Relaxed structures: Pbca PdSe2(001) on P63/mmc MoTe2(0001)

3 cells of PdSe2(001) on 10 of MoTe2(0001), with [010] along [1-100]; the film is strained by +4.1% and +2.3% in the plane and −5.5% along its normal. The learned potential PET-MAD placed the film on the substrate, for up to three pairs of terminations. DFT then relaxed up to 6 Å on each side of the interface, with the rest of the substrate held and the rest of the film rigid, and the same atoms of each slab alone.

The interface (40 Mo, 36 Pd, 72 Se and 80 Te atoms), relaxed in r2SCAN+rVV10:
228
Lattice="0 6.1415 0 -17.7291 0 0 0 0 61.44" pbc="T T F"
Te -15.961 1.024 6.97
Te -12.415 1.024 6.97
Te -8.87 1.024 6.97
Te -5.324 1.024 6.97
Te -1.778 1.024 6.97
Te -14.188 4.094 6.97
Te -10.642 4.094 6.97
Te -7.097 4.094 6.97
Te -3.551 4.094 6.97
Te -0.005 4.094 6.97
Mo -14.19 2.048 8.759
Mo -10.644 2.048 8.759
Mo -7.099 2.048 8.759
Mo -3.553 2.048 8.759
Mo -0.007 2.048 8.759
Mo -15.963 5.119 8.759
Mo -12.417 5.119 8.759
Mo -8.871 5.119 8.759
Mo -5.326 5.119 8.759
Mo -1.78 5.119 8.759
Te -15.962 1.024 10.553
Te -12.416 1.024 10.553
Te -8.87 1.024 10.553
Te -5.325 1.024 10.553
Te -1.779 1.024 10.553
Te -14.189 4.094 10.553
Te -10.643 4.094 10.553
Te -7.098 4.094 10.553
Te -3.552 4.094 10.553
Te -0.006 4.094 10.553
Te -14.183 2.047 14.031
Te -10.637 2.047 14.031
Te -7.092 2.047 14.031
Te -3.546 2.047 14.031
Te 0 2.047 14.031
Te -15.956 5.118 14.031
Te -12.41 5.118 14.031
Te -8.865 5.118 14.031
Te -5.319 5.118 14.031
Te -1.773 5.118 14.031
Mo -15.956 1.024 15.826
Mo -12.41 1.024 15.826
Mo -8.865 1.024 15.826
Mo -5.319 1.024 15.826
Mo -1.773 1.024 15.826
Mo -14.183 4.094 15.826
Mo -10.637 4.094 15.826
Mo -7.092 4.094 15.826
Mo -3.546 4.094 15.826
Mo 0 4.094 15.826
Te -14.183 2.047 17.622
Te -10.637 2.047 17.622
Te -7.092 2.047 17.622
Te -3.546 2.047 17.622
Te 0 2.047 17.622
Te -15.956 5.118 17.622
Te -12.41 5.118 17.622
Te -8.865 5.118 17.622
Te -5.319 5.118 17.622
Te -1.773 5.118 17.622
Te -15.956 1.024 21.151
Te -12.41 1.024 21.151
Te -8.865 1.024 21.151
Te -5.319 1.024 21.151
Te -1.773 1.024 21.151
Te -14.183 4.094 21.151
Te -10.637 4.094 21.151
Te -7.092 4.094 21.151
Te -3.546 4.094 21.151
Te 0 4.094 21.151
Mo -14.183 2.047 22.946
Mo -10.637 2.047 22.946
Mo -7.092 2.047 22.946
Mo -3.546 2.047 22.946
Mo 0 2.047 22.946
Mo -15.956 5.118 22.946
Mo -12.41 5.118 22.946
Mo -8.865 5.118 22.946
Mo -5.319 5.118 22.946
Mo -1.773 5.118 22.946
Te -15.956 1.024 24.741
Te -12.41 1.024 24.741
Te -8.865 1.024 24.741
Te -5.319 1.024 24.741
Te -1.773 1.024 24.741
Te -14.183 4.094 24.741
Te -10.637 4.094 24.741
Te -7.092 4.094 24.741
Te -3.546 4.094 24.741
Te 0 4.094 24.741
Te -14.179 2.041 28.201
Te -7.091 2.038 28.207
Te -3.542 2.047 28.213
Te 0.002 2.029 28.215
Te -10.636 2.051 28.216
Te -15.953 5.099 28.214
Te -12.409 5.121 28.214
Te -8.862 5.111 28.204
Te -5.316 5.118 28.216
Te -1.774 5.111 28.203
Mo -15.937 1.01 30
Mo -12.418 1.031 30.005
Mo -8.862 1.008 30
Mo -5.315 1.032 30.007
Mo -1.778 1.005 30.005
Mo -14.173 4.073 30.005
Mo -10.632 4.106 30.007
Mo -7.095 4.081 30
Mo -3.534 4.096 30.005
Mo -0.014 4.083 30.002
Te -17.72 2.02 31.771
Te -14.182 2.037 31.819
Te -7.103 2.029 31.792
Te -10.632 2.058 31.779
Te -3.538 2.061 31.802
Te -15.957 5.088 31.772
Te -12.412 5.136 31.796
Te -8.85 5.103 31.8
Te -5.322 5.12 31.776
Te -1.772 5.111 31.817
Se -10.293 0.237 34.918
Se -4.338 0.263 34.914
Se -11.857 3.317 34.904
Se -5.908 3.322 34.932
Se -16.175 0.312 34.956
Se -0.04 3.385 34.951
Pd -12.53 1.024 35.608
Pd -6.609 1.006 35.569
Pd -0.705 1.06 35.636
Pd -15.502 4.123 35.621
Pd -9.593 4.07 35.566
Pd -3.673 4.108 35.627
Se -14.802 1.811 36.243
Se -8.893 1.755 36.166
Se -2.991 1.789 36.229
Se -13.215 4.846 36.207
Se -7.313 4.833 36.176
Se -1.399 4.887 36.255
Se -5.951 1.828 38.549
Se -10.261 4.898 38.548
Se -11.856 1.829 38.553
Se -0.039 1.829 38.555
Se -16.171 4.899 38.554
Se -4.355 4.899 38.555
Pd -15.493 1.085 39.202
Pd -9.583 1.085 39.202
Pd -3.674 1.085 39.202
Pd -12.539 4.159 39.196
Pd -6.629 4.159 39.196
Pd -0.719 4.159 39.196
Se -13.206 0.341 39.858
Se -7.296 0.341 39.858
Se -1.387 0.341 39.858
Se -14.824 3.411 39.858
Se -8.915 3.411 39.858
Se -3.005 3.411 39.858
Se -16.165 0.345 42.201
Se -10.255 0.345 42.201
Se -4.346 0.345 42.201
Se -11.87 3.409 42.199
Se -5.96 3.409 42.199
Se -0.05 3.409 42.199
Pd -12.539 1.086 42.864
Pd -6.629 1.086 42.864
Pd -0.72 1.086 42.864
Pd -15.497 4.16 42.858
Pd -9.587 4.16 42.858
Pd -3.677 4.16 42.858
Se -14.826 1.837 43.52
Se -8.917 1.837 43.52
Se -3.007 1.837 43.52
Se -13.209 4.901 43.516
Se -7.299 4.901 43.516
Se -1.39 4.901 43.516
Se -11.868 1.833 45.861
Se -5.958 1.833 45.861
Se -0.048 1.833 45.861
Se -16.163 4.903 45.86
Se -10.253 4.903 45.86
Se -4.343 4.903 45.86
Pd -15.493 1.085 46.522
Pd -9.583 1.085 46.522
Pd -3.674 1.085 46.522
Pd -12.539 4.159 46.517
Pd -6.629 4.159 46.517
Pd -0.719 4.159 46.517
Se -13.206 0.341 47.179
Se -7.296 0.341 47.179
Se -1.387 0.341 47.179
Se -14.824 3.411 47.179
Se -8.915 3.411 47.179
Se -3.005 3.411 47.179
Se -16.165 0.345 49.522
Se -10.255 0.345 49.522
Se -4.346 0.345 49.522
Se -11.87 3.409 49.519
Se -5.96 3.409 49.519
Se -0.05 3.409 49.519
Pd -12.539 1.086 50.184
Pd -6.629 1.086 50.184
Pd -0.72 1.086 50.184
Pd -15.497 4.16 50.179
Pd -9.587 4.16 50.179
Pd -3.677 4.16 50.179
Se -14.82 1.826 50.813
Se -8.91 1.826 50.813
Se -3.001 1.826 50.813
Se -13.216 4.891 50.811
Se -7.306 4.891 50.811
Se -1.396 4.891 50.811
Se -11.857 1.716 53.191
Se -5.948 1.716 53.191
Se -0.038 1.716 53.191
Se -16.161 4.787 53.19
Se -10.251 4.787 53.19
Se -4.341 4.787 53.19
Pd -15.462 0.981 53.768
Pd -9.553 0.981 53.768
Pd -3.643 0.981 53.768
Pd -12.558 4.053 53.765
Pd -6.648 4.053 53.765
Pd -0.738 4.053 53.765
Se -13.211 0.225 54.49
Se -7.302 0.225 54.49
Se -1.392 0.225 54.49
Se -14.808 3.294 54.491
Se -8.898 3.294 54.491
Se -2.988 3.294 54.491

The strained slab of Pbca PdSe2(001) alone (36 Pd and 72 Se atoms), relaxed in r2SCAN+rVV10:
108
Lattice="0 6.1415 0 -17.7291 0 0 0 0 33.6" pbc="T T F"
Se -16.18 0.243 7.015
Se -10.27 0.243 7.015
Se -4.36 0.243 7.015
Se -11.839 3.314 7.015
Se -5.929 3.314 7.014
Se -0.019 3.314 7.014
Pd -12.513 1.009 7.737
Pd -6.603 1.009 7.736
Pd -0.693 1.009 7.736
Pd -15.506 4.079 7.736
Pd -9.596 4.079 7.736
Pd -3.687 4.079 7.736
Se -14.813 1.747 8.311
Se -8.903 1.747 8.311
Se -2.993 1.747 8.311
Se -13.206 4.818 8.311
Se -7.297 4.818 8.311
Se -1.387 4.818 8.311
Se -11.862 1.837 10.663
Se -5.952 1.837 10.663
Se -0.042 1.837 10.663
Se -16.174 4.907 10.663
Se -10.264 4.907 10.663
Se -4.354 4.907 10.663
Pd -15.496 1.095 11.313
Pd -9.586 1.095 11.313
Pd -3.676 1.095 11.313
Pd -12.542 4.17 11.307
Pd -6.632 4.17 11.307
Pd -0.722 4.17 11.307
Se -13.209 0.351 11.969
Se -7.299 0.351 11.969
Se -1.389 0.351 11.969
Se -14.827 3.421 11.969
Se -8.918 3.421 11.969
Se -3.008 3.421 11.969
Se -16.168 0.355 14.312
Se -10.258 0.355 14.312
Se -4.349 0.355 14.312
Se -11.873 3.42 14.309
Se -5.963 3.42 14.309
Se -0.053 3.42 14.309
Pd -12.542 1.097 14.974
Pd -6.632 1.097 14.974
Pd -0.723 1.097 14.974
Pd -15.5 4.17 14.969
Pd -9.59 4.17 14.969
Pd -3.68 4.17 14.969
Se -14.829 1.847 15.631
Se -8.92 1.847 15.631
Se -3.01 1.847 15.631
Se -13.212 4.911 15.626
Se -7.302 4.911 15.626
Se -1.393 4.911 15.626
Se -11.871 1.843 17.972
Se -5.961 1.843 17.972
Se -0.051 1.843 17.972
Se -16.166 4.913 17.97
Se -10.256 4.913 17.97
Se -4.346 4.913 17.97
Pd -15.496 1.095 18.633
Pd -9.586 1.095 18.633
Pd -3.676 1.095 18.633
Pd -12.542 4.17 18.627
Pd -6.632 4.17 18.627
Pd -0.722 4.17 18.627
Se -13.209 0.351 19.289
Se -7.299 0.351 19.289
Se -1.389 0.351 19.289
Se -14.827 3.421 19.29
Se -8.918 3.421 19.29
Se -3.008 3.421 19.29
Se -16.168 0.355 21.632
Se -10.258 0.355 21.632
Se -4.349 0.355 21.632
Se -11.873 3.42 21.63
Se -5.963 3.42 21.63
Se -0.053 3.42 21.63
Pd -12.542 1.097 22.295
Pd -6.632 1.097 22.295
Pd -0.723 1.097 22.295
Pd -15.5 4.17 22.289
Pd -9.59 4.17 22.289
Pd -3.68 4.17 22.289
Se -14.823 1.837 22.924
Se -8.913 1.837 22.924
Se -3.003 1.837 22.924
Se -13.219 4.901 22.921
Se -7.309 4.901 22.921
Se -1.399 4.901 22.921
Se -11.86 1.727 25.301
Se -5.951 1.727 25.301
Se -0.041 1.727 25.301
Se -16.164 4.797 25.301
Se -10.254 4.797 25.301
Se -4.344 4.797 25.301
Pd -15.465 0.991 25.878
Pd -9.556 0.991 25.878
Pd -3.646 0.991 25.878
Pd -12.561 4.064 25.875
Pd -6.651 4.064 25.875
Pd -0.741 4.064 25.875
Se -13.214 0.235 26.601
Se -7.304 0.235 26.601
Se -1.395 0.235 26.601
Se -14.81 3.304 26.602
Se -8.901 3.304 26.602
Se -2.991 3.304 26.602
